Relaxed structures: Sc3CoAl5

In Sc3CoAl5, one Co atom in 4 was replaced by Ni or Ir. All runs used one cell of 36 atoms, in which the atoms and the lattice relaxed.

Sc3CoAl5 (Amm2), relaxed in optPBE-vdW (VASP):
{"group": "Amm2", "cell": {"a": 4.262, "b": 11.91, "c": 6.335}, "sites": [["Al", "2a", 0, 0, 0.5002], ["Al", "4e", 0.5, 0.1236, 0.3511], ["Al", "4e", 0.5, 0.152, 0.9234], ["Co", "2b", 0.5, 0, 0.6693], ["Sc", "2a", 0, 0, 0.9967], ["Sc", "4d", 0, 0.2237, 0.6509]]}

Sc3CoAl5 (Amm2), relaxed in HSE06 (our DFT code):
{"group": "Amm2", "cell": {"a": 4.248, "b": 11.826, "c": 6.287}, "sites": [["Al", "2a", 0, 0, 0.5077], ["Al", "4e", 0.5, 0.1229, 0.3528], ["Al", "4e", 0.5, 0.1503, 0.9197], ["Co", "2b", 0.5, 0, 0.6651], ["Sc", "2a", 0, 0, 0.9988], ["Sc", "4d", 0, 0.2245, 0.6501]]}

Sc3CoAl5 (Amm2), relaxed in HSEsol (our DFT code):
{"group": "Amm2", "cell": {"a": 4.218, "b": 11.755, "c": 6.24}, "sites": [["Al", "2a", 0, 0, 0.5097], ["Al", "4e", 0.5, 0.1229, 0.3528], ["Al", "4e", 0.5, 0.1498, 0.9184], ["Co", "2b", 0.5, 0, 0.6648], ["Sc", "2a", 0, 0, 0.0016], ["Sc", "4d", 0, 0.2245, 0.6493]]}

Ni substituting for Co in Sc3CoAl5 (Amm2), 1 in 4, relaxed in r2SCAN (our DFT code):
{"group": "Amm2", "cell": {"a": 11.811, "b": 8.493, "c": 12.614}, "sites": [["Al", "4c", 0.1224, 0, 0.5764], ["Al", "4c", 0.1226, 0, 0.0738], ["Al", "4c", 0.1514, 0, 0.287], ["Al", "4c", 0.1529, 0, 0.7903], ["Al", "4c", 0.3481, 0, 0.0393], ["Al", "4c", 0.3483, 0, 0.5389], ["Al", "4c", 0.3773, 0, 0.3242], ["Al", "4c", 0.3779, 0, 0.8245], ["Al", "4d", 0, 0.2488, 0.0003], ["Al", "4e", 0.5, 0.2499, 0.2492], ["Co", "2a", 0, 0, 0.9155], ["Co", "2b", 0.5, 0, 0.1659], ["Co", "2b", 0.5, 0, 0.6657], ["Ni", "2a", 0, 0, 0.4151], ["Sc", "4d", 0, 0.2456, 0.7486], ["Sc", "4e", 0.5, 0.2496, 0.0018], ["Sc", "8f", 0.224, 0.2496, 0.4244], ["Sc", "8f", 0.2762, 0.2498, 0.6745]]}

Ni substituting for Co in Sc3CoAl5 (Amm2), 1 in 4, relaxed in PBEsol (our DFT code):
{"group": "Amm2", "cell": {"a": 11.778, "b": 8.45, "c": 12.531}, "sites": [["Al", "4c", 0.1231, 0, 0.5764], ["Al", "4c", 0.1233, 0, 0.0737], ["Al", "4c", 0.1511, 0, 0.2875], ["Al", "4c", 0.1525, 0, 0.7908], ["Al", "4c", 0.3485, 0, 0.0397], ["Al", "4c", 0.3486, 0, 0.5393], ["Al", "4c", 0.3766, 0, 0.3242], ["Al", "4c", 0.3772, 0, 0.8245], ["Al", "4d", 0, 0.2489, 0.9992], ["Al", "4e", 0.5, 0.2499, 0.2484], ["Co", "2a", 0, 0, 0.9157], ["Co", "2b", 0.5, 0, 0.1661], ["Co", "2b", 0.5, 0, 0.6659], ["Ni", "2a", 0, 0, 0.4152], ["Sc", "4d", 0, 0.2457, 0.7476], ["Sc", "4e", 0.5, 0.2497, 0.0008], ["Sc", "8f", 0.2242, 0.2496, 0.4249], ["Sc", "8f", 0.2761, 0.2498, 0.675]]}

Ni substituting for Co in Sc3CoAl5 (Amm2), 1 in 4, relaxed in optPBE-vdW (VASP):
{"group": "Amm2", "cell": {"a": 11.895, "b": 8.536, "c": 12.676}, "sites": [["Al", "4c", 0.1235, 0, 0.5767], ["Al", "4c", 0.1239, 0, 0.0739], ["Al", "4c", 0.1517, 0, 0.2862], ["Al", "4c", 0.1533, 0, 0.7896], ["Al", "4c", 0.3479, 0, 0.0385], ["Al", "4c", 0.3479, 0, 0.5381], ["Al", "4c", 0.376, 0, 0.3244], ["Al", "4c", 0.3767, 0, 0.8248], ["Al", "4d", 0, 0.2488, 0.0011], ["Al", "4e", 0.5, 0.2499, 0.2502], ["Co", "2a", 0, 0, 0.9153], ["Co", "2b", 0.5, 0, 0.1657], ["Co", "2b", 0.5, 0, 0.6655], ["Ni", "2a", 0, 0, 0.4147], ["Sc", "4d", 0, 0.2454, 0.749], ["Sc", "4e", 0.5, 0.2497, 0.0024], ["Sc", "8f", 0.2241, 0.2496, 0.4243], ["Sc", "8f", 0.2761, 0.2498, 0.6744]]}

Ni substituting for Co in Sc3CoAl5 (Amm2), 1 in 4, relaxed in HSE06 (our DFT code):
{"group": "Amm2", "cell": {"a": 11.819, "b": 8.506, "c": 12.583}, "sites": [["Al", "4c", 0.1233, 0, 0.5762], ["Al", "4c", 0.1234, 0, 0.0729], ["Al", "4c", 0.1505, 0, 0.2876], ["Al", "4c", 0.1518, 0, 0.7916], ["Al", "4c", 0.3494, 0, 0.0403], ["Al", "4c", 0.3498, 0, 0.54], ["Al", "4c", 0.3769, 0, 0.3235], ["Al", "4c", 0.3774, 0, 0.8239], ["Al", "4d", 0, 0.2482, 0.9983], ["Al", "4e", 0.5, 0.2499, 0.2463], ["Co", "2a", 0, 0, 0.9173], ["Co", "2b", 0.5, 0, 0.1676], ["Co", "2b", 0.5, 0, 0.6676], ["Ni", "2a", 0, 0, 0.4167], ["Sc", "4d", 0, 0.2452, 0.7482], ["Sc", "4e", 0.5, 0.2495, 0.0012], ["Sc", "8f", 0.225, 0.2494, 0.4245], ["Sc", "8f", 0.2756, 0.2497, 0.6747]]}

Ni substituting for Co in Sc3CoAl5 (Amm2), 1 in 4, relaxed in HSEsol (our DFT code):
{"group": "Amm2", "cell": {"a": 11.749, "b": 8.444, "c": 12.486}, "sites": [["Al", "4c", 0.1234, 0, 0.5761], ["Al", "4c", 0.1234, 0, 0.073], ["Al", "4c", 0.1501, 0, 0.2883], ["Al", "4c", 0.1512, 0, 0.7922], ["Al", "4c", 0.3499, 0, 0.041], ["Al", "4c", 0.3503, 0, 0.5406], ["Al", "4c", 0.377, 0, 0.3236], ["Al", "4c", 0.3773, 0, 0.8239], ["Al", "4d", 0, 0.2483, 0.9971], ["Al", "4e", 0.5, 0.2499, 0.2454], ["Co", "2a", 0, 0, 0.9175], ["Co", "2b", 0.5, 0, 0.1677], ["Co", "2b", 0.5, 0, 0.6678], ["Ni", "2a", 0, 0, 0.4168], ["Sc", "4d", 0, 0.2456, 0.7468], ["Sc", "4e", 0.5, 0.2495, 0.9998], ["Sc", "8f", 0.225, 0.2495, 0.425], ["Sc", "8f", 0.2757, 0.2497, 0.6752]]}

Ir substituting for Co in Sc3CoAl5 (Amm2), 1 in 4, relaxed in r2SCAN (our DFT code):
{"group": "Amm2", "cell": {"a": 11.845, "b": 8.497, "c": 12.685}, "sites": [["Al", "4c", 0.1239, 0, 0.579], ["Al", "4c", 0.1247, 0, 0.0725], ["Al", "4c", 0.1525, 0, 0.7907], ["Al", "4c", 0.1574, 0, 0.2827], ["Al", "4c", 0.3483, 0, 0.0382], ["Al", "4c", 0.3493, 0, 0.5386], ["Al", "4c", 0.3781, 0, 0.8244], ["Al", "4c", 0.3788, 0, 0.3237], ["Al", "4d", 0, 0.245, 0.0056], ["Al", "4e", 0.5, 0.2499, 0.7482], ["Co", "2a", 0, 0, 0.916], ["Co", "2b", 0.5, 0, 0.1646], ["Co", "2b", 0.5, 0, 0.6655], ["Ir", "2a", 0, 0, 0.4126], ["Sc", "4d", 0, 0.2496, 0.754], ["Sc", "4e", 0.5, 0.2491, 0.0007], ["Sc", "8f", 0.2228, 0.2471, 0.424], ["Sc", "8f", 0.2772, 0.2486, 0.6737]]}

Ir substituting for Co in Sc3CoAl5 (Amm2), 1 in 4, relaxed in PBEsol (our DFT code):
{"group": "Amm2", "cell": {"a": 11.809, "b": 8.453, "c": 12.606}, "sites": [["Al", "4c", 0.1248, 0, 0.579], ["Al", "4c", 0.1256, 0, 0.0722], ["Al", "4c", 0.1523, 0, 0.7911], ["Al", "4c", 0.1576, 0, 0.2826], ["Al", "4c", 0.3487, 0, 0.0384], ["Al", "4c", 0.3497, 0, 0.5387], ["Al", "4c", 0.3774, 0, 0.8243], ["Al", "4c", 0.3783, 0, 0.3236], ["Al", "4d", 0, 0.2448, 0.0058], ["Al", "4e", 0.5, 0.2499, 0.7474], ["Co", "2a", 0, 0, 0.9161], ["Co", "2b", 0.5, 0, 0.1646], ["Co", "2b", 0.5, 0, 0.6656], ["Ir", "2a", 0, 0, 0.4126], ["Sc", "4d", 0, 0.2499, 0.2543], ["Sc", "4e", 0.5, 0.2491, 0.9997], ["Sc", "8f", 0.2228, 0.2468, 0.4243], ["Sc", "8f", 0.2771, 0.2485, 0.6739]]}

Ir substituting for Co in Sc3CoAl5 (Amm2), 1 in 4, relaxed in optPBE-vdW (VASP):
{"group": "Amm2", "cell": {"a": 11.93, "b": 8.537, "c": 12.743}, "sites": [["Al", "4c", 0.1255, 0, 0.579], ["Al", "4c", 0.1262, 0, 0.0726], ["Al", "4c", 0.1528, 0, 0.7898], ["Al", "4c", 0.1577, 0, 0.2821], ["Al", "4c", 0.3482, 0, 0.0372], ["Al", "4c", 0.3489, 0, 0.5377], ["Al", "4c", 0.3767, 0, 0.8245], ["Al", "4c", 0.3776, 0, 0.324], ["Al", "4d", 0, 0.2447, 0.0072], ["Al", "4e", 0.5, 0.2499, 0.7491], ["Co", "2a", 0, 0, 0.9157], ["Co", "2b", 0.5, 0, 0.1644], ["Co", "2b", 0.5, 0, 0.6652], ["Ir", "2a", 0, 0, 0.4127], ["Sc", "4d", 0, 0.2498, 0.755], ["Sc", "4e", 0.5, 0.2493, 0.0011], ["Sc", "8f", 0.2228, 0.2472, 0.4239], ["Sc", "8f", 0.277, 0.2487, 0.6735]]}

Ir substituting for Co in Sc3CoAl5 (Amm2), 1 in 4, relaxed in HSE06 (our DFT code):
{"group": "Amm2", "cell": {"a": 11.847, "b": 8.512, "c": 12.653}, "sites": [["Al", "4c", 0.1249, 0, 0.5787], ["Al", "4c", 0.1257, 0, 0.0714], ["Al", "4c", 0.1511, 0, 0.792], ["Al", "4c", 0.1568, 0, 0.2828], ["Al", "4c", 0.3495, 0, 0.039], ["Al", "4c", 0.351, 0, 0.5396], ["Al", "4c", 0.3774, 0, 0.8237], ["Al", "4c", 0.3784, 0, 0.3227], ["Al", "4d", 0, 0.2443, 0.0041], ["Al", "4e", 0.5, 0.2499, 0.7451], ["Co", "2a", 0, 0, 0.9181], ["Co", "2b", 0.5, 0, 0.1661], ["Co", "2b", 0.5, 0, 0.6674], ["Ir", "2a", 0, 0, 0.4138], ["Sc", "4d", 0, 0.2493, 0.2554], ["Sc", "4e", 0.5, 0.2487, 0.9999], ["Sc", "8f", 0.2233, 0.246, 0.424], ["Sc", "8f", 0.2763, 0.2484, 0.6739]]}

Ir substituting for Co in Sc3CoAl5 (Amm2), 1 in 4, relaxed in HSEsol (our DFT code):
{"group": "Amm2", "cell": {"a": 11.777, "b": 8.452, "c": 12.564}, "sites": [["Al", "4c", 0.1248, 0, 0.5789], ["Al", "4c", 0.1258, 0, 0.0713], ["Al", "4c", 0.1508, 0, 0.7926], ["Al", "4c", 0.1569, 0, 0.2829], ["Al", "4c", 0.35, 0, 0.0396], ["Al", "4c", 0.3516, 0, 0.5401], ["Al", "4c", 0.3775, 0, 0.8237], ["Al", "4c", 0.3786, 0, 0.3227], ["Al", "4d", 0, 0.2442, 0.0038], ["Al", "4e", 0.5, 0.2499, 0.744], ["Co", "2a", 0, 0, 0.9182], ["Co", "2b", 0.5, 0, 0.1662], ["Co", "2b", 0.5, 0, 0.6675], ["Ir", "2a", 0, 0, 0.4135], ["Sc", "4d", 0, 0.2491, 0.2549], ["Sc", "4e", 0.5, 0.2487, 0.9984], ["Sc", "8f", 0.2232, 0.2459, 0.4244], ["Sc", "8f", 0.2764, 0.2482, 0.6742]]}
